Relaxed structures from a DFT study of AlMe2(OiPr) adsorbed on hydroxylated hexagonal La2O3(0001), with 10.0 OH per nm²

They can include metastable forms and reference structures, such as a clean host or a free molecule. Learned potentials proposed many of the starting structures, and made any amorphous part.

A slab (AlC5H25La36O61), relaxed in r2SCAN+rVV10 with the first 45 atoms held:
128
Lattice="11.7859 0 0 -5.893 10.2069 0 0 0 36" pbc="T T F"
O 1.963 1.134 5
O 5.891 1.134 5
O 9.82 1.134 5
O -0.001 4.536 5
O 3.927 4.536 5
O 7.856 4.536 5
O -1.966 7.938 5
O 1.963 7.938 5
O 5.891 7.938 5
La -0.001 2.267 5.603
La 3.928 2.267 5.603
La 7.856 2.267 5.603
La -1.965 5.67 5.603
La 1.963 5.67 5.603
La 5.892 5.67 5.603
La -3.93 9.072 5.603
La -0.001 9.072 5.603
La 3.928 9.072 5.603
O 3.926 0 7.106
O 7.855 0 7.106
O 11.784 0 7.106
O 1.962 3.402 7.106
O 5.891 3.402 7.106
O 9.82 3.402 7.106
O -0.002 6.805 7.106
O 3.926 6.805 7.106
O 7.855 6.805 7.106
La 1.96 1.131 8.585
La 5.888 1.131 8.585
La 9.817 1.131 8.585
La -0.005 4.533 8.585
La 3.924 4.533 8.585
La 7.853 4.533 8.585
La -1.969 7.936 8.585
La 1.96 7.936 8.585
La 5.888 7.936 8.585
O -0.004 2.265 9.241
O 3.924 2.265 9.241
O 7.853 2.265 9.241
O -1.968 5.668 9.241
O 1.96 5.668 9.241
O 5.889 5.668 9.241
O -3.933 9.07 9.241
O -0.004 9.07 9.241
O 3.924 9.07 9.241
O 5.886 1.049 11.032
O 1.89 1.165 11.037
O 9.886 1.169 11.043
O 5.885 7.929 10.955
O 3.974 4.569 11.094
O 7.786 4.57 11.082
O -1.918 7.892 11.12
O 1.932 7.913 11.13
O 0.002 4.551 11.264
La 3.898 2.221 11.672
La 7.876 2.225 11.693
La -2.055 5.633 11.738
La 2.044 5.649 11.741
La 5.886 5.776 11.72
La -3.979 9.088 11.743
La -0.005 9.069 11.658
La -0.009 2.231 11.831
La 3.997 9.107 11.754
O 5.864 2.832 13.184
O 5.978 9.86 13.177
O 2.482 3.193 13.33
O 9.253 3.265 13.316
O -4.037 7.16 13.294
O 4.032 7.24 13.294
O 3.657 0.202 13.428
O 8.114 0.289 13.485
H 5.879 3.701 13.668
O 0.029 8.712 14.022
O 1.714 5.84 14.114
O -1.656 5.892 14.096
O 5.862 5.212 14.232
O -0.052 2.326 14.395
La 5.889 0.84 14.676
La 5.893 7.793 14.717
La 1.994 1.341 14.78
La 3.686 4.632 14.837
La 8.085 4.724 14.784
La 9.673 1.439 14.942
La -2.024 8.026 14.908
La 2.082 7.989 14.911
La -0.007 4.637 15.126
O 4.213 2.325 15.718
O 7.428 2.475 15.725
O 4.179 9.338 15.682
O -4.189 9.38 15.83
O 3.888 6.576 16.244
O -1.942 3.769 16.328
O -3.848 6.679 16.28
O 0.063 6.886 16.261
O 1.867 3.617 16.371
O -1.202 9.698 16.529
H 4.134 9.285 16.643
O 1.356 9.779 16.629
H 4.188 2.329 16.68
H 7.558 2.368 16.675
H -4.075 8.921 16.668
H 0.378 9.604 16.799
H 9.55 3.345 17.139
H 8.002 6.488 17.22
H 3.827 6.747 17.188
H 0.008 7.163 17.18
H -1.675 10.148 17.232
H 0.008 2.153 17.329
H 2.001 3.597 17.322
H 0.068 0.382 17.478
O 9.314 1.172 17.716
C -0.082 1.315 18.028
Al 2.132 10.201 18.198
H 4.024 8.374 18.597
C 10.341 1.34 18.7
H 2.409 7.668 18.677
H 0.719 1.408 18.767
H 6.22 1.745 18.842
H -1.472 3.507 18.909
C 2.996 8.56 18.936
C 6.641 0.85 19.321
H 10.297 0.493 19.402
H 5.799 0.172 19.506
C 10.13 2.613 19.511
H 9.111 2.653 19.898
H 3.049 8.575 20.03
H 6.999 1.168 20.306
H -0.967 2.642 20.359

A slab (AlC5H25La36O61), relaxed in r2SCAN+rVV10 with the first 45 atoms held:
128
Lattice="11.7859 0 0 -5.893 10.2069 0 0 0 36" pbc="T T F"
O 1.963 1.134 5
O 5.891 1.134 5
O 9.82 1.134 5
O -0.001 4.536 5
O 3.927 4.536 5
O 7.856 4.536 5
O -1.966 7.938 5
O 1.963 7.938 5
O 5.891 7.938 5
La -0.001 2.267 5.603
La 3.928 2.267 5.603
La 7.856 2.267 5.603
La -1.965 5.67 5.603
La 1.963 5.67 5.603
La 5.892 5.67 5.603
La -3.93 9.072 5.603
La -0.001 9.072 5.603
La 3.928 9.072 5.603
O 3.926 0 7.106
O 7.855 0 7.106
O 11.784 0 7.106
O 1.962 3.402 7.106
O 5.891 3.402 7.106
O 9.82 3.402 7.106
O -0.002 6.805 7.106
O 3.926 6.805 7.106
O 7.855 6.805 7.106
La 1.96 1.131 8.585
La 5.888 1.131 8.585
La 9.817 1.131 8.585
La -0.005 4.533 8.585
La 3.924 4.533 8.585
La 7.853 4.533 8.585
La -1.969 7.936 8.585
La 1.96 7.936 8.585
La 5.888 7.936 8.585
O -0.004 2.265 9.241
O 3.924 2.265 9.241
O 7.853 2.265 9.241
O -1.968 5.668 9.241
O 1.96 5.668 9.241
O 5.889 5.668 9.241
O -3.933 9.07 9.241
O -0.004 9.07 9.241
O 3.924 9.07 9.241
O 1.928 1.14 10.948
O 5.883 1.071 11.003
O 9.854 1.141 10.961
O 5.89 7.974 10.991
O -0.01 4.579 11.118
O -1.922 7.9 11.106
O 1.935 7.915 11.141
O 3.947 4.554 11.195
O 7.82 4.551 11.234
La -0.013 2.236 11.724
La 3.873 2.192 11.679
La 7.893 2.174 11.711
La 1.981 5.642 11.736
La -1.994 5.657 11.72
La -3.954 9.103 11.726
La -0.006 9.104 11.675
La 5.873 5.804 11.753
La 3.965 9.124 11.757
O 0.162 0.178 13.157
O 5.831 2.741 13.201
O 3.638 0.104 13.331
O 9.592 3.004 13.326
O 2.1 3.06 13.256
O -4.04 7.144 13.302
O 4.082 7.211 13.278
O 8.17 0.181 13.354
H 5.875 3.597 13.696
O 0.027 8.676 14.001
O -1.57 5.792 14.102
O 1.655 5.791 14.12
O 5.862 5.151 14.228
La 8.148 4.653 14.622
La 1.849 1.154 14.668
La 3.625 4.56 14.705
La 5.815 0.754 14.823
La 2.116 7.979 14.84
La 5.918 7.542 14.886
La -2.022 7.947 14.894
La 9.584 1.333 14.992
La 0.026 4.698 15.48
O 4.001 2.23 15.6
O 7.352 2.503 15.584
O 4.373 9.287 15.587
O -4.146 9.187 15.728
O -0.012 2.116 15.83
O 7.916 6.484 16.21
O 3.927 6.569 16.159
O 9.551 3.865 16.339
O 0.048 6.942 16.335
O 1.758 9.974 16.258
H 3.746 2.466 16.5
H 7.559 2.588 16.522
O 2.265 4.182 16.547
H 4.098 9.199 16.508
O -1.227 9.618 16.53
H -4.079 9.093 16.683
H 3.628 6.204 16.998
H -0.082 7.581 17.045
H 8.094 6.175 17.102
H 1.363 9.95 17.135
H -1.825 10.05 17.146
H -1.919 3.788 17.246
H 1.919 3.982 17.422
Al 0.004 1.967 17.599
H 2.56 1.212 17.666
H 9.179 1.282 17.894
O -0.043 3.717 18.046
C 1.672 1.121 18.304
H 10.249 0.007 18.449
C 10.158 1.096 18.354
H 1.545 0.054 18.524
H -1.336 5.927 18.698
H 1.239 5.882 18.884
H 1.956 1.587 19.257
C -0.117 4.278 19.346
H -2.267 4.538 19.301
H 10.054 1.466 19.383
C -1.368 5.139 19.458
H 2.027 4.456 19.587
C 1.138 5.09 19.631
H -0.185 3.466 20.088
H -1.441 5.607 20.442
H 1.098 5.545 20.623

A slab (AlC5H25La36O61), relaxed in r2SCAN+rVV10 with the first 45 atoms held:
128
Lattice="11.7859 0 0 -5.893 10.2069 0 0 0 36" pbc="T T F"
O 1.963 1.134 5
O 5.891 1.134 5
O 9.82 1.134 5
O -0.001 4.536 5
O 3.927 4.536 5
O 7.856 4.536 5
O -1.966 7.938 5
O 1.963 7.938 5
O 5.891 7.938 5
La -0.001 2.267 5.603
La 3.928 2.267 5.603
La 7.856 2.267 5.603
La -1.965 5.67 5.603
La 1.963 5.67 5.603
La 5.892 5.67 5.603
La -3.93 9.072 5.603
La -0.001 9.072 5.603
La 3.928 9.072 5.603
O 3.926 0 7.106
O 7.855 0 7.106
O 11.784 0 7.106
O 1.962 3.402 7.106
O 5.891 3.402 7.106
O 9.82 3.402 7.106
O -0.002 6.805 7.106
O 3.926 6.805 7.106
O 7.855 6.805 7.106
La 1.96 1.131 8.585
La 5.888 1.131 8.585
La 9.817 1.131 8.585
La -0.005 4.533 8.585
La 3.924 4.533 8.585
La 7.853 4.533 8.585
La -1.969 7.936 8.585
La 1.96 7.936 8.585
La 5.888 7.936 8.585
O -0.004 2.265 9.241
O 3.924 2.265 9.241
O 7.853 2.265 9.241
O -1.968 5.668 9.241
O 1.96 5.668 9.241
O 5.889 5.668 9.241
O -3.933 9.07 9.241
O -0.004 9.07 9.241
O 3.924 9.07 9.241
O 5.9 1.042 11.015
O 1.893 1.182 11.035
O 9.88 1.172 11.033
O 5.895 7.927 10.961
O 3.998 4.581 11.079
O 7.804 4.574 11.097
O -1.947 7.9 11.138
O 1.901 7.88 11.138
O -0.011 4.556 11.264
La 3.921 2.224 11.683
La 7.871 2.222 11.672
La 2.045 5.622 11.739
La 5.894 5.778 11.73
La -4.003 9.123 11.749
La -0.016 9.069 11.666
La 3.97 9.096 11.727
La 0.002 2.229 11.821
La -2.05 5.636 11.765
O 5.921 2.782 13.175
O 5.762 9.917 13.164
O 9.289 3.211 13.316
O 2.589 3.273 13.334
O 4.015 7.172 13.311
O -4.041 7.322 13.342
O 8.144 0.109 13.419
O 3.661 0.275 13.4
H 5.901 3.637 13.672
O -0.055 8.673 14.037
O 1.635 5.887 14.117
O 5.943 5.203 14.229
O -1.756 5.821 14.168
O 0.099 2.386 14.368
La 5.87 0.793 14.732
La 9.851 1.339 14.727
La 3.713 4.744 14.801
La 5.878 7.818 14.758
La 2.094 8.039 14.793
La 2.19 1.449 14.909
La 8.089 4.575 14.898
La -2.139 8.014 14.905
La -0.008 4.643 15.169
O 7.657 2.209 15.644
O 4.413 2.566 15.676
O 4.08 9.37 15.775
O -4.461 9.498 15.78
O 7.866 6.654 16.238
O 3.862 6.638 16.276
O -1.802 10.039 16.311
O -1.837 3.614 16.406
O 1.909 3.672 16.382
O -0.133 7.02 16.377
H 7.363 2.167 16.574
H 4.589 2.353 16.602
H -3.999 9.387 16.618
H 0.44 8.745 16.719
H 3.991 9.266 16.727
O 1.083 9.494 16.68
H 4.434 0.039 17.186
H 7.837 6.675 17.198
H 3.804 6.765 17.226
H 9.721 3.298 17.284
H 2.186 3.654 17.301
H -0.2 6.882 17.329
H 5.925 4.22 17.457
H 9.514 1.101 17.883
O 6.236 1.622 17.936
H 7.566 3.958 18.095
Al 7.123 0.095 18.289
C 6.504 3.979 18.356
H 3.961 2.934 18.535
C 9.017 0.543 18.687
C 6.063 2.63 18.916
H 3.754 9.875 18.893
H 6.352 4.78 19.084
H -0.755 8.952 19.28
C 4.611 2.664 19.373
H 9.096 1.171 19.582
C 0.265 9.191 19.608
H 4.308 1.681 19.738
H 6.689 2.407 19.796
H 0.766 8.232 19.785
H 4.458 3.396 20.169
H 0.169 9.667 20.59

A slab (AlC5H25La36O61), relaxed in r2SCAN+rVV10 with the first 45 atoms held:
128
Lattice="11.7859 0 0 -5.893 10.2069 0 0 0 36" pbc="T T F"
O 1.963 1.134 5
O 5.891 1.134 5
O 9.82 1.134 5
O -0.001 4.536 5
O 3.927 4.536 5
O 7.856 4.536 5
O -1.966 7.938 5
O 1.963 7.938 5
O 5.891 7.938 5
La -0.001 2.267 5.603
La 3.928 2.267 5.603
La 7.856 2.267 5.603
La -1.965 5.67 5.603
La 1.963 5.67 5.603
La 5.892 5.67 5.603
La -3.93 9.072 5.603
La -0.001 9.072 5.603
La 3.928 9.072 5.603
O 3.926 0 7.106
O 7.855 0 7.106
O 11.784 0 7.106
O 1.962 3.402 7.106
O 5.891 3.402 7.106
O 9.82 3.402 7.106
O -0.002 6.805 7.106
O 3.926 6.805 7.106
O 7.855 6.805 7.106
La 1.96 1.131 8.585
La 5.888 1.131 8.585
La 9.817 1.131 8.585
La -0.005 4.533 8.585
La 3.924 4.533 8.585
La 7.853 4.533 8.585
La -1.969 7.936 8.585
La 1.96 7.936 8.585
La 5.888 7.936 8.585
O -0.004 2.265 9.241
O 3.924 2.265 9.241
O 7.853 2.265 9.241
O -1.968 5.668 9.241
O 1.96 5.668 9.241
O 5.889 5.668 9.241
O -3.933 9.07 9.241
O -0.004 9.07 9.241
O 3.924 9.07 9.241
O 5.9 1.042 11.015
O 1.893 1.182 11.035
O 9.881 1.171 11.034
O 5.895 7.926 10.961
O 3.998 4.58 11.078
O 7.803 4.574 11.097
O -1.947 7.9 11.138
O 1.901 7.88 11.138
O -0.011 4.556 11.265
La 3.921 2.224 11.683
La 7.871 2.222 11.673
La 2.046 5.622 11.739
La 5.894 5.777 11.73
La -4.003 9.122 11.749
La -0.016 9.069 11.666
La 3.969 9.095 11.727
La 0.002 2.23 11.82
La -2.051 5.636 11.765
O 5.92 2.782 13.174
O 5.761 9.913 13.168
O 9.289 3.213 13.316
O 2.588 3.273 13.335
O 4.014 7.171 13.311
O -4.042 7.321 13.342
O 8.142 0.111 13.418
O 3.66 0.273 13.4
H 5.901 3.637 13.672
O -0.055 8.674 14.037
O 1.634 5.886 14.115
O 5.941 5.202 14.229
O -1.756 5.823 14.168
O 0.098 2.384 14.367
La 5.869 0.792 14.732
La 9.849 1.338 14.725
La 3.712 4.743 14.803
La 5.875 7.819 14.758
La 2.092 8.037 14.796
La 2.189 1.446 14.909
La 8.089 4.578 14.899
La -2.14 8.015 14.904
La -0.009 4.641 15.165
O 7.656 2.212 15.642
O 4.409 2.563 15.674
O 4.077 9.371 15.774
O -4.465 9.499 15.784
O 7.866 6.656 16.238
O 3.857 6.638 16.277
O -1.802 10.037 16.309
O -1.84 3.62 16.407
O 1.905 3.671 16.381
O -0.126 7.02 16.374
H 7.364 2.172 16.572
H 4.598 2.348 16.597
H -4.005 9.382 16.622
H 0.441 8.749 16.723
H 3.988 9.264 16.727
O 1.085 9.497 16.683
H 4.431 0.043 17.185
H 7.838 6.675 17.199
H 3.797 6.762 17.228
H 9.726 3.309 17.288
H 2.18 3.65 17.301
H -0.189 6.88 17.326
H 5.891 4.213 17.433
H 9.501 1.14 17.858
O 6.216 1.618 17.929
H 7.534 3.959 18.069
Al 7.126 0.106 18.288
C 6.472 3.979 18.334
H 3.933 2.913 18.527
C 9.014 0.587 18.672
C 6.039 2.631 18.903
H 3.765 9.933 18.893
H 6.32 4.785 19.056
H -0.73 8.955 19.319
C 4.589 2.658 19.366
H 9.084 1.232 19.557
C 0.296 9.199 19.624
H 4.296 1.677 19.743
H 6.67 2.419 19.782
H 0.805 8.243 19.794
H 4.434 3.397 20.155
H 0.218 9.678 20.607

The free adsorbate (AlC5H13O), relaxed in r2SCAN+rVV10:
20
AlC5H13O
Al -1.302 -0.67 0.008
C -3.149 -0.23 -0.392
H -3.551 -0.865 -1.187
H -3.265 0.809 -0.706
H -3.794 -0.388 0.477
C -0.663 -2.42 0.583
H -1.455 -3.171 0.606
H -0.227 -2.377 1.585
H 0.126 -2.797 -0.075
C 1.548 1.748 1.025
C 1.227 0.623 0.056
C 1.931 0.808 -1.278
O -0.173 0.587 -0.157
H 2.621 1.803 1.22
H 1.032 1.596 1.974
H 1.22 2.701 0.606
H 1.561 -0.329 0.499
H 1.693 -0.013 -1.955
H 1.604 1.741 -1.741
H 3.014 0.844 -1.147
